Relaxed structures from a DFT study of interstitial N at the (211) twin boundary in C11b MoSi2

They can include metastable forms and reference structures, such as a clean host or a free molecule. Learned potentials proposed many of the starting structures, and made any amorphous part.

A slab (Mo54NSi108), relaxed in r2SCAN with the first 27 atoms held:
163
Lattice="9.3072 3.9741 0 -2.8638 7.9482 0 0 0 37.88" pbc="T T F"
Si 3.594 4.459 16.245
Si -1.418 8.433 16.245
Si 5.742 8.433 16.245
Mo 1.453 3.088 16.674
Mo 3.601 7.062 16.674
Mo 5.749 11.036 16.674
Si 1.408 5.668 17.004
Si 8.568 5.668 17.004
Si 3.556 9.642 17.004
Si 2.414 1.414 18.241
Mo 4.373 2.893 18.238
Si -0.395 4.103 18.222
Si 6.764 4.103 18.222
Si 4.562 5.388 18.241
Mo -0.639 6.867 18.238
Mo 6.521 6.867 18.238
Si 1.752 8.077 18.222
Si 6.71 9.362 18.241
Si 1.387 5.667 19.472
Si 8.547 5.667 19.472
Si 3.535 9.641 19.472
Mo 1.431 3.083 19.799
Mo 3.579 7.056 19.799
Mo 5.727 11.031 19.799
Si 3.576 4.454 20.228
Si -1.435 8.428 20.228
Si 5.724 8.428 20.228
N 1.633 1.486 5.454
Si 2.85 2.362 6.356
Si 4.835 6.309 6.506
Si 6.911 10.22 6.641
Mo 0.716 0.846 6.89
Mo 2.843 4.809 6.992
Mo 4.95 8.778 6.962
Si 7.792 3.531 7.328
Si 0.693 3.549 7.399
Si 2.815 7.447 7.39
Si 0.745 5.994 7.823
Si 7.896 5.99 7.793
Si 2.881 9.959 7.82
Mo -1.416 4.627 8.318
Mo 5.731 4.646 8.31
Mo 0.725 8.623 8.305
Si 3.605 3.222 8.704
Si -1.368 7.19 8.707
Si 5.746 7.197 8.681
Si 1.427 1.797 9.191
Si 3.572 5.772 9.209
Si 5.717 9.745 9.19
Mo 1.43 4.364 9.723
Mo 8.6 4.368 9.696
Mo 3.577 8.342 9.715
Si 6.446 2.966 10.143
Si -0.716 2.958 10.159
Si 1.437 6.937 10.155
Si -0.715 5.503 10.598
Si 6.447 5.509 10.583
Si 1.429 9.479 10.582
Mo 4.304 4.109 11.091
Mo -0.709 8.082 11.095
Mo 6.451 8.083 11.091
Si 2.161 2.711 11.558
Si 4.306 6.687 11.556
Si 6.459 10.659 11.551
Si 0.01 1.278 12.02
Si 2.157 5.252 12.03
Si 4.302 9.225 12.019
Mo 0.008 3.851 12.502
Mo 7.17 3.852 12.489
Mo 2.157 7.826 12.504
Si 5.031 2.457 12.98
Si 0.018 6.432 12.983
Si 7.175 6.431 12.979
Si 5.016 4.998 13.4
Si 0.004 8.971 13.402
Si 7.161 8.972 13.4
Mo 2.876 3.587 13.91
Mo -2.138 7.562 13.91
Mo 5.025 7.562 13.91
Si 0.733 2.192 14.39
Si 2.88 6.168 14.39
Si 5.029 10.141 14.388
Si 0.699 4.723 14.809
Si 7.86 4.722 14.805
Si 2.848 8.697 14.807
Mo 5.727 3.331 15.299
Mo 0.714 7.305 15.303
Mo 7.874 7.304 15.3
Si 3.621 1.927 15.79
Si -1.392 5.902 15.788
Si 5.768 5.901 15.788
Si 3.602 1.924 20.686
Si -1.409 5.898 20.686
Si 5.75 5.897 20.686
Mo 5.708 3.325 21.182
Mo 0.696 7.299 21.182
Mo 7.856 7.299 21.182
Si 0.68 4.717 21.666
Si 7.84 4.717 21.666
Si 2.828 8.691 21.666
Si 0.713 2.186 22.085
Si 2.861 6.16 22.085
Si 5.009 10.134 22.085
Mo 2.853 3.582 22.563
Mo -2.158 7.556 22.563
Mo 5.001 7.556 22.563
Si 4.992 4.995 23.072
Si -0.019 8.969 23.072
Si 7.14 8.969 23.072
Si 5.01 2.454 23.489
Si -0.002 6.428 23.489
Si 7.158 6.428 23.489
Mo -0.009 3.849 23.987
Mo 7.151 3.849 23.987
Mo 2.139 7.823 23.987
Si -0.011 1.271 24.459
Si 2.137 5.245 24.459
Si 4.285 9.219 24.459
Si 2.136 2.707 24.927
Si 4.283 6.681 24.927
Si 6.431 10.655 24.927
Mo 4.281 4.105 25.375
Mo -0.731 8.079 25.375
Mo 6.429 8.079 25.375
Si -0.725 5.504 25.856
Si 6.434 5.504 25.856
Si 1.422 9.478 25.856
Si -0.725 2.96 26.327
Si 6.435 2.96 26.327
Si 1.423 6.934 26.327
Mo 1.424 4.361 26.794
Mo 8.583 4.361 26.794
Mo 3.572 8.335 26.794
Si 1.411 1.784 27.301
Si 3.559 5.758 27.301
Si 5.707 9.733 27.301
Si 3.563 3.218 27.734
Si -1.448 7.192 27.734
Si 5.711 7.192 27.734
Mo -1.453 4.618 28.161
Mo 5.706 4.618 28.161
Mo 0.695 8.592 28.161
Si 0.688 6.025 28.678
Si 7.847 6.025 28.678
Si 2.836 9.999 28.678
Si 0.721 3.472 29.203
Si 7.881 3.472 29.203
Si 2.869 7.446 29.203
Mo 0.698 0.914 29.584
Mo 2.845 4.888 29.584
Mo 4.993 8.862 29.584
Si 2.869 2.255 30.057
Si -2.143 6.229 30.057
Si 5.016 6.229 30.057
Si 4.952 3.744 30.501
Si -0.06 7.718 30.501
Si 7.1 7.718 30.501
Mo -0.048 5.078 30.896
Mo 7.111 5.078 30.896
Mo 2.1 9.052 30.896
Si -0.202 2.61 31.382
Si 1.946 6.584 31.382
Si 4.094 10.558 31.382
